Relaxed surfaces of Mo7N6Pd4V (P-6m2)

Miller indices refer to the conventional cell with roughly a = 2.8 Å, c = 29.8 Å. A slab's termination, or an adsorbate's site, needn't be the most stable one. Unless it was free, the lattice is the bulk crystal's, which may come from another functional.

A (0001) slab (Mo7N6Pd4V), relaxed in r2SCAN with the first 12 atoms held:
18
Lattice="2.8302 0 0 -1.4151 2.451 0 0 0 42.2623" pbc="T T F"
Mo 0 0 12.26
N 0 1.634 13.675
Mo 0 0 15.078
Pd 0 1.634 17.23
Pd 1.415 0.817 19.555
Mo 0 0 21.714
N 1.415 0.817 23.063
Mo 0 0 24.54
N 0 1.634 25.982
V 0 0 27.264
N 0 1.634 28.545
Mo 0 0 29.988
Pd 0 1.634 7.287
Mo 0 0 9.438
N 0 1.634 10.851
N 1.415 0.817 31.457
Mo 0 0 32.816
Pd 1.415 0.817 34.971

A (0001) slab with H added as an adsorbate (HMo49N42Pd28V7), relaxed in r2SCAN with the first 56 atoms held:
127
Lattice="-1.4151 7.353 0 -7.0754 2.451 0 0 0 42.2623" pbc="T T F"
Pd -2.83 1.634 6.034
Pd -7.075 4.085 6.034
Pd -4.245 4.085 6.034
Pd -1.415 4.085 6.034
Pd -5.66 6.536 6.034
Pd -2.83 6.536 6.034
Pd -7.075 8.987 6.034
Mo 0 0 8.186
Mo -4.245 2.451 8.186
Mo -1.415 2.451 8.186
Mo -5.66 4.902 8.186
Mo -2.83 4.902 8.186
Mo -7.075 7.353 8.186
Mo -4.245 7.353 8.186
N -2.83 1.634 9.596
N -7.075 4.085 9.596
N -4.245 4.085 9.596
N -1.415 4.085 9.596
N -5.66 6.536 9.596
N -2.83 6.536 9.596
N -7.075 8.987 9.596
Mo 0 0 11.01
Mo -4.245 2.451 11.01
Mo -1.415 2.451 11.01
Mo -5.66 4.902 11.01
Mo -2.83 4.902 11.01
Mo -7.075 7.353 11.01
Mo -4.245 7.353 11.01
N -2.83 1.634 12.425
N -7.075 4.085 12.425
N -4.245 4.085 12.425
N -1.415 4.085 12.425
N -5.66 6.536 12.425
N -2.83 6.536 12.425
N -7.075 8.987 12.425
Mo 0 0 13.828
Mo -4.245 2.451 13.828
Mo -1.415 2.451 13.828
Mo -5.66 4.902 13.828
Mo -2.83 4.902 13.828
Mo -7.075 7.353 13.828
Mo -4.245 7.353 13.828
Pd -2.83 1.634 15.98
Pd -7.075 4.085 15.98
Pd -4.245 4.085 15.98
Pd -1.415 4.085 15.98
Pd -5.66 6.536 15.98
Pd -2.83 6.536 15.98
Pd -7.075 8.987 15.98
Pd -1.415 0.817 18.305
Pd -5.66 3.268 18.305
Pd -2.83 3.268 18.305
Pd -7.075 5.719 18.305
Pd -4.245 5.719 18.305
Pd -1.415 5.719 18.305
Pd -5.66 8.17 18.305
Mo 0 0 20.471
Mo -4.245 2.451 20.47
Mo -1.415 2.451 20.47
Mo -5.66 4.902 20.471
Mo -2.83 4.902 20.47
Mo -7.076 7.353 20.471
Mo -4.245 7.353 20.471
N -1.416 0.817 21.818
N -5.66 3.268 21.818
N -2.83 3.268 21.816
N -7.075 5.718 21.817
N -4.245 5.719 21.817
N -1.415 5.718 21.818
N -5.661 8.17 21.817
Mo 0 0 23.293
Mo -4.244 2.451 23.294
Mo -1.415 2.452 23.294
Mo -5.66 4.903 23.294
Mo -2.831 4.901 23.294
Mo -7.075 7.352 23.294
Mo -4.247 7.353 23.294
N -2.83 1.634 24.738
N -7.075 4.086 24.735
N -4.246 4.085 24.738
N -1.415 4.085 24.738
N -5.66 6.536 24.74
N -2.831 6.536 24.735
N -7.075 8.986 24.735
V 0 0 26.016
V -4.245 2.451 26.019
V -1.415 2.451 26.019
V -5.661 4.902 26.02
V -2.83 4.902 26.019
V -7.075 7.353 26.02
V -4.245 7.352 26.02
N -2.832 1.633 27.303
N -7.076 4.08 27.293
N -4.245 4.087 27.303
N -1.413 4.083 27.303
N -5.66 6.536 27.308
N -2.826 6.538 27.293
N -7.079 8.99 27.293
Mo 0 0 28.744
Mo -1.41 2.433 28.742
Mo -4.263 2.456 28.742
Mo -5.669 4.889 28.743
Mo -2.817 4.915 28.742
Mo -7.083 7.367 28.743
Mo -4.229 7.352 28.743
N -1.411 0.815 30.227
N -5.664 3.265 30.227
N -2.83 3.268 30.196
N -7.079 5.725 30.208
N -4.249 5.713 30.208
N -1.416 5.724 30.227
N -5.653 8.17 30.208
Mo 0 0 31.585
Mo -4.233 2.45 31.565
Mo -1.421 2.462 31.565
Mo -5.662 4.911 31.568
Mo -2.837 4.891 31.565
Mo -7.067 7.35 31.568
Mo -4.252 7.347 31.568
Pd -2.83 3.268 33.723
Pd -7.084 5.729 33.719
Pd -4.25 5.706 33.719
Pd -5.647 8.172 33.719
Pd -1.407 0.809 33.755
Pd -5.671 3.265 33.755
Pd -1.412 5.729 33.755
H 0 0 34.659

A (0001) slab with H added as an adsorbate (HMo49N42Pd28V7), relaxed in r2SCAN with the first 70 atoms held:
127
Lattice="-1.4151 7.353 0 -7.0754 2.451 0 0 0 42.2623" pbc="T T F"
Pd -1.415 0.817 6.037
Pd -5.66 3.268 6.037
Pd -2.83 3.268 6.037
Pd -7.075 5.719 6.037
Pd -4.245 5.719 6.037
Pd -1.415 5.719 6.037
Pd -5.66 8.17 6.037
Mo 0 0 8.192
Mo -4.245 2.451 8.192
Mo -1.415 2.451 8.192
Mo -5.66 4.902 8.192
Mo -2.83 4.902 8.192
Mo -7.075 7.353 8.192
Mo -4.245 7.353 8.192
N -1.415 0.817 9.548
N -5.66 3.268 9.548
N -2.83 3.268 9.548
N -7.075 5.719 9.548
N -4.245 5.719 9.548
N -1.415 5.719 9.548
N -5.66 8.17 9.548
Mo 0 0 11.025
Mo -4.245 2.451 11.025
Mo -1.415 2.451 11.025
Mo -5.66 4.902 11.025
Mo -2.83 4.902 11.025
Mo -7.075 7.353 11.025
Mo -4.245 7.353 11.025
N -2.83 1.634 12.467
N -7.075 4.085 12.467
N -4.245 4.085 12.467
N -1.415 4.085 12.467
N -5.66 6.536 12.467
N -2.83 6.536 12.467
N -7.075 8.987 12.467
V 0 0 13.749
V -4.245 2.451 13.749
V -1.415 2.451 13.749
V -5.66 4.902 13.749
V -2.83 4.902 13.749
V -7.075 7.353 13.749
V -4.245 7.353 13.749
N -2.83 1.634 15.03
N -7.075 4.085 15.03
N -4.245 4.085 15.03
N -1.415 4.085 15.03
N -5.66 6.536 15.03
N -2.83 6.536 15.03
N -7.075 8.987 15.03
Mo 0 0 16.473
Mo -4.245 2.451 16.473
Mo -1.415 2.451 16.473
Mo -5.66 4.902 16.473
Mo -2.83 4.902 16.473
Mo -7.075 7.353 16.473
Mo -4.245 7.353 16.473
N -1.415 0.817 17.949
N -5.66 3.268 17.949
N -2.83 3.268 17.949
N -7.075 5.719 17.949
N -4.245 5.719 17.949
N -1.415 5.719 17.949
N -5.66 8.17 17.949
Mo 0 0 19.299
Mo -4.245 2.451 19.299
Mo -1.415 2.451 19.299
Mo -5.66 4.902 19.299
Mo -2.83 4.902 19.299
Mo -7.075 7.353 19.299
Mo -4.245 7.353 19.299
Pd -1.415 0.817 21.463
Pd -5.66 3.268 21.463
Pd -2.83 3.268 21.463
Pd -7.075 5.719 21.463
Pd -4.245 5.719 21.463
Pd -1.415 5.719 21.463
Pd -5.66 8.17 21.463
Pd -2.83 1.634 23.786
Pd -7.076 4.085 23.787
Pd -4.245 4.085 23.786
Pd -1.415 4.085 23.786
Pd -5.66 6.536 23.786
Pd -2.83 6.536 23.787
Pd -7.075 8.987 23.787
Mo 0 0 25.946
Mo -4.245 2.451 25.945
Mo -1.415 2.451 25.945
Mo -5.661 4.902 25.945
Mo -2.83 4.902 25.945
Mo -7.075 7.353 25.945
Mo -4.245 7.353 25.945
N -2.829 1.633 27.343
N -7.076 4.085 27.346
N -4.246 4.085 27.343
N -1.415 4.086 27.343
N -5.66 6.536 27.343
N -2.83 6.536 27.346
N -7.075 8.987 27.346
Mo 0 0 28.767
Mo -4.246 2.451 28.764
Mo -1.415 2.45 28.764
Mo -5.662 4.902 28.763
Mo -2.83 4.902 28.764
Mo -7.075 7.355 28.763
Mo -4.244 7.352 28.763
N -2.832 1.632 30.169
N -7.076 4.083 30.181
N -4.246 4.087 30.169
N -1.412 4.085 30.169
N -5.66 6.536 30.167
N -2.829 6.537 30.181
N -7.077 8.988 30.181
Mo 0 0 31.583
Mo -4.24 2.457 31.582
Mo -1.423 2.452 31.582
Mo -5.652 4.909 31.578
Mo -2.827 4.894 31.582
Mo -7.073 7.342 31.578
Mo -4.256 7.356 31.578
Pd -2.843 1.634 33.728
Pd -4.239 4.096 33.728
Pd -1.409 4.074 33.728
Pd -5.66 6.536 33.73
Pd -7.08 4.087 33.76
Pd -2.829 6.531 33.76
Pd -7.071 8.99 33.76
H 0 0 34.604

A (0001) slab with H added as an adsorbate (HMo49N42Pd28V7), relaxed in r2SCAN with the first 56 atoms held:
127
Lattice="-1.4151 7.353 0 -7.0754 2.451 0 0 0 42.2623" pbc="T T F"
Pd -2.83 1.634 6.034
Pd -7.075 4.085 6.034
Pd -4.245 4.085 6.034
Pd -1.415 4.085 6.034
Pd -5.66 6.536 6.034
Pd -2.83 6.536 6.034
Pd -7.075 8.987 6.034
Mo 0 0 8.186
Mo -4.245 2.451 8.186
Mo -1.415 2.451 8.186
Mo -5.66 4.902 8.186
Mo -2.83 4.902 8.186
Mo -7.075 7.353 8.186
Mo -4.245 7.353 8.186
N -2.83 1.634 9.596
N -7.075 4.085 9.596
N -4.245 4.085 9.596
N -1.415 4.085 9.596
N -5.66 6.536 9.596
N -2.83 6.536 9.596
N -7.075 8.987 9.596
Mo 0 0 11.01
Mo -4.245 2.451 11.01
Mo -1.415 2.451 11.01
Mo -5.66 4.902 11.01
Mo -2.83 4.902 11.01
Mo -7.075 7.353 11.01
Mo -4.245 7.353 11.01
N -2.83 1.634 12.425
N -7.075 4.085 12.425
N -4.245 4.085 12.425
N -1.415 4.085 12.425
N -5.66 6.536 12.425
N -2.83 6.536 12.425
N -7.075 8.987 12.425
Mo 0 0 13.828
Mo -4.245 2.451 13.828
Mo -1.415 2.451 13.828
Mo -5.66 4.902 13.828
Mo -2.83 4.902 13.828
Mo -7.075 7.353 13.828
Mo -4.245 7.353 13.828
Pd -2.83 1.634 15.98
Pd -7.075 4.085 15.98
Pd -4.245 4.085 15.98
Pd -1.415 4.085 15.98
Pd -5.66 6.536 15.98
Pd -2.83 6.536 15.98
Pd -7.075 8.987 15.98
Pd -1.415 0.817 18.305
Pd -5.66 3.268 18.305
Pd -2.83 3.268 18.305
Pd -7.075 5.719 18.305
Pd -4.245 5.719 18.305
Pd -1.415 5.719 18.305
Pd -5.66 8.17 18.305
Mo 0 0 20.471
Mo -4.246 2.451 20.471
Mo -1.416 2.451 20.471
Mo -5.661 4.902 20.471
Mo -2.831 4.902 20.471
Mo -7.076 7.353 20.471
Mo -4.246 7.353 20.471
N -1.417 0.817 21.818
N -5.661 3.268 21.818
N -2.831 3.268 21.817
N -7.076 5.718 21.818
N -4.246 5.719 21.816
N -1.416 5.718 21.818
N -5.661 8.17 21.818
Mo -0.002 0 23.294
Mo -4.245 2.451 23.294
Mo -1.416 2.451 23.294
Mo -5.659 4.903 23.295
Mo -2.833 4.903 23.295
Mo -7.076 7.352 23.294
Mo -4.246 7.351 23.295
N -2.832 1.632 24.736
N -7.075 4.085 24.736
N -4.246 4.085 24.739
N -1.417 4.086 24.736
N -5.661 6.535 24.739
N -2.832 6.535 24.739
N -7.076 8.987 24.735
V -4.247 2.451 26.019
V -1.416 2.451 26.018
V -5.661 4.902 26.021
V -2.832 4.902 26.021
V -7.076 7.353 26.019
V -4.247 7.352 26.021
V -1.416 7.352 26.018
N -2.833 1.639 27.296
N -7.081 4.082 27.295
N -4.249 4.083 27.306
N -1.411 4.083 27.295
N -5.662 6.538 27.306
N -2.829 6.534 27.306
N -7.077 8.987 27.292
Mo -4.254 2.442 28.745
Mo -7.065 2.453 28.744
Mo -1.416 2.451 28.742
Mo -5.684 4.888 28.744
Mo -2.81 4.89 28.744
Mo -7.083 7.362 28.744
Mo -4.247 7.377 28.744
N -1.405 0.821 30.214
N -5.66 3.271 30.229
N -2.835 3.256 30.213
N -7.087 5.727 30.213
N -4.247 5.718 30.183
N -1.42 5.72 30.227
N -5.661 8.167 30.227
Mo -0.01 0.004 31.577
Mo -4.241 2.457 31.577
Mo -1.418 2.452 31.582
Mo -5.657 4.923 31.56
Mo -2.852 4.898 31.56
Mo -7.077 7.344 31.577
Mo -4.234 7.338 31.561
Pd -1.43 0.824 33.724
Pd -5.663 3.253 33.746
Pd -2.823 3.277 33.724
Pd -7.079 5.707 33.725
Pd -4.248 5.721 33.721
Pd -1.403 5.732 33.744
Pd -5.682 8.179 33.743
H -7.077 8.995 34.687

A (0001) slab with S added as an adsorbate (Mo49N42Pd28SV7), relaxed in r2SCAN with the first 56 atoms held:
127
Lattice="-1.4151 7.353 0 -7.0754 2.451 0 0 0 42.2623" pbc="T T F"
Pd -2.83 1.634 6.034
Pd -7.075 4.085 6.034
Pd -4.245 4.085 6.034
Pd -1.415 4.085 6.034
Pd -5.66 6.536 6.034
Pd -2.83 6.536 6.034
Pd -7.075 8.987 6.034
Mo 0 0 8.186
Mo -4.245 2.451 8.186
Mo -1.415 2.451 8.186
Mo -5.66 4.902 8.186
Mo -2.83 4.902 8.186
Mo -7.075 7.353 8.186
Mo -4.245 7.353 8.186
N -2.83 1.634 9.596
N -7.075 4.085 9.596
N -4.245 4.085 9.596
N -1.415 4.085 9.596
N -5.66 6.536 9.596
N -2.83 6.536 9.596
N -7.075 8.987 9.596
Mo 0 0 11.01
Mo -4.245 2.451 11.01
Mo -1.415 2.451 11.01
Mo -5.66 4.902 11.01
Mo -2.83 4.902 11.01
Mo -7.075 7.353 11.01
Mo -4.245 7.353 11.01
N -2.83 1.634 12.425
N -7.075 4.085 12.425
N -4.245 4.085 12.425
N -1.415 4.085 12.425
N -5.66 6.536 12.425
N -2.83 6.536 12.425
N -7.075 8.987 12.425
Mo 0 0 13.828
Mo -4.245 2.451 13.828
Mo -1.415 2.451 13.828
Mo -5.66 4.902 13.828
Mo -2.83 4.902 13.828
Mo -7.075 7.353 13.828
Mo -4.245 7.353 13.828
Pd -2.83 1.634 15.98
Pd -7.075 4.085 15.98
Pd -4.245 4.085 15.98
Pd -1.415 4.085 15.98
Pd -5.66 6.536 15.98
Pd -2.83 6.536 15.98
Pd -7.075 8.987 15.98
Pd -1.415 0.817 18.305
Pd -5.66 3.268 18.305
Pd -2.83 3.268 18.305
Pd -7.075 5.719 18.305
Pd -4.245 5.719 18.305
Pd -1.415 5.719 18.305
Pd -5.66 8.17 18.305
Mo 0 0 20.471
Mo -4.245 2.451 20.471
Mo -1.415 2.451 20.47
Mo -5.66 4.902 20.47
Mo -2.83 4.902 20.47
Mo -7.075 7.353 20.471
Mo -4.245 7.353 20.47
N -1.416 0.817 21.817
N -5.66 3.268 21.818
N -2.83 3.269 21.817
N -7.075 5.718 21.817
N -4.245 5.719 21.816
N -1.415 5.719 21.818
N -5.66 8.17 21.818
Mo -0.001 0 23.293
Mo -4.245 2.451 23.293
Mo -1.415 2.451 23.293
Mo -5.659 4.903 23.294
Mo -2.831 4.903 23.294
Mo -7.075 7.352 23.293
Mo -4.245 7.351 23.294
N -2.83 1.633 24.736
N -7.075 4.086 24.736
N -4.245 4.086 24.739
N -1.416 4.085 24.736
N -5.66 6.535 24.739
N -2.831 6.536 24.739
N -7.075 8.987 24.734
V 0 0 26.018
V -4.245 2.451 26.018
V -1.415 2.451 26.018
V -5.66 4.902 26.019
V -2.831 4.902 26.019
V -7.075 7.353 26.018
V -4.245 7.353 26.019
N -2.831 1.639 27.296
N -7.079 4.081 27.296
N -4.248 4.084 27.304
N -1.41 4.084 27.296
N -5.66 6.539 27.304
N -2.828 6.535 27.304
N -7.075 8.987 27.289
Mo -4.257 2.445 28.744
Mo -1.415 2.451 28.744
Mo -5.675 4.89 28.74
Mo -2.812 4.896 28.74
Mo -7.075 7.366 28.744
Mo -4.249 7.371 28.74
Mo -8.479 9.797 28.744
N -1.399 0.818 30.217
N -5.658 3.27 30.226
N -2.837 3.253 30.217
N -7.085 5.732 30.217
N -4.245 5.719 30.175
N -1.418 5.72 30.226
N -5.659 8.167 30.226
Mo -5.651 4.926 31.55
Mo -2.856 4.898 31.55
Mo -4.229 7.332 31.55
Mo -0.007 0.007 31.585
Mo -4.235 2.453 31.585
Mo -1.415 2.451 31.576
Mo -7.079 7.344 31.585
Pd -1.446 0.822 33.729
Pd -5.668 3.226 33.745
Pd -2.81 3.292 33.729
Pd -7.064 5.69 33.729
Pd -4.245 5.719 33.715
Pd -1.375 5.733 33.745
Pd -5.693 8.198 33.745
S -7.075 8.987 35.477

A (0001) slab with S added as an adsorbate (Mo49N42Pd28SV7), relaxed in r2SCAN with the first 56 atoms held:
127
Lattice="-1.4151 7.353 0 -7.0754 2.451 0 0 0 42.2623" pbc="T T F"
Pd -2.83 1.634 6.034
Pd -7.075 4.085 6.034
Pd -4.245 4.085 6.034
Pd -1.415 4.085 6.034
Pd -5.66 6.536 6.034
Pd -2.83 6.536 6.034
Pd -7.075 8.987 6.034
Mo 0 0 8.186
Mo -4.245 2.451 8.186
Mo -1.415 2.451 8.186
Mo -5.66 4.902 8.186
Mo -2.83 4.902 8.186
Mo -7.075 7.353 8.186
Mo -4.245 7.353 8.186
N -2.83 1.634 9.596
N -7.075 4.085 9.596
N -4.245 4.085 9.596
N -1.415 4.085 9.596
N -5.66 6.536 9.596
N -2.83 6.536 9.596
N -7.075 8.987 9.596
Mo 0 0 11.01
Mo -4.245 2.451 11.01
Mo -1.415 2.451 11.01
Mo -5.66 4.902 11.01
Mo -2.83 4.902 11.01
Mo -7.075 7.353 11.01
Mo -4.245 7.353 11.01
N -2.83 1.634 12.425
N -7.075 4.085 12.425
N -4.245 4.085 12.425
N -1.415 4.085 12.425
N -5.66 6.536 12.425
N -2.83 6.536 12.425
N -7.075 8.987 12.425
Mo 0 0 13.828
Mo -4.245 2.451 13.828
Mo -1.415 2.451 13.828
Mo -5.66 4.902 13.828
Mo -2.83 4.902 13.828
Mo -7.075 7.353 13.828
Mo -4.245 7.353 13.828
Pd -2.83 1.634 15.98
Pd -7.075 4.085 15.98
Pd -4.245 4.085 15.98
Pd -1.415 4.085 15.98
Pd -5.66 6.536 15.98
Pd -2.83 6.536 15.98
Pd -7.075 8.987 15.98
Pd -1.415 0.817 18.305
Pd -5.66 3.268 18.305
Pd -2.83 3.268 18.305
Pd -7.075 5.719 18.305
Pd -4.245 5.719 18.305
Pd -1.415 5.719 18.305
Pd -5.66 8.17 18.305
Mo 0 0 20.47
Mo -4.246 2.451 20.47
Mo -1.415 2.451 20.47
Mo -5.66 4.902 20.47
Mo -2.83 4.902 20.47
Mo -7.076 7.353 20.47
Mo -4.245 7.353 20.47
N -1.416 0.817 21.818
N -5.66 3.269 21.818
N -2.83 3.268 21.816
N -7.075 5.718 21.817
N -4.245 5.719 21.817
N -1.415 5.718 21.818
N -5.661 8.17 21.817
Mo 0 0 23.292
Mo -4.243 2.45 23.294
Mo -1.415 2.453 23.294
Mo -5.659 4.904 23.294
Mo -2.832 4.901 23.294
Mo -7.074 7.351 23.294
Mo -4.248 7.353 23.294
N -2.83 1.633 24.737
N -7.075 4.087 24.734
N -4.246 4.085 24.737
N -1.414 4.085 24.737
N -5.66 6.536 24.741
N -2.832 6.535 24.734
N -7.074 8.985 24.734
V 0 0 26.012
V -4.245 2.451 26.019
V -1.416 2.451 26.019
V -5.66 4.904 26.02
V -2.83 4.901 26.019
V -7.073 7.352 26.02
V -4.247 7.352 26.02
N -2.834 1.634 27.299
N -7.082 4.079 27.292
N -4.244 4.088 27.299
N -1.413 4.082 27.299
N -5.66 6.536 27.312
N -2.822 6.534 27.292
N -7.078 8.995 27.292
Mo 0 0 28.733
Mo -1.415 2.434 28.744
Mo -4.26 2.459 28.744
Mo -5.673 4.871 28.745
Mo -2.816 4.911 28.744
Mo -7.096 7.379 28.745
Mo -4.212 7.358 28.745
N -1.412 0.823 30.23
N -5.657 3.262 30.23
N -2.83 3.268 30.214
N -7.078 5.726 30.194
N -4.25 5.713 30.194
N -1.422 5.719 30.23
N -5.652 8.169 30.194
Mo 0 0 31.55
Mo -4.233 2.453 31.578
Mo -1.423 2.461 31.578
Mo -5.65 4.917 31.563
Mo -2.835 4.89 31.578
Mo -7.067 7.337 31.563
Mo -4.264 7.354 31.563
Pd -1.405 0.8 33.735
Pd -5.68 3.268 33.735
Pd -2.83 3.268 33.728
Pd -7.078 5.708 33.72
Pd -4.234 5.722 33.72
Pd -1.405 5.736 33.735
Pd -5.668 8.178 33.72
S 0 0 35.444
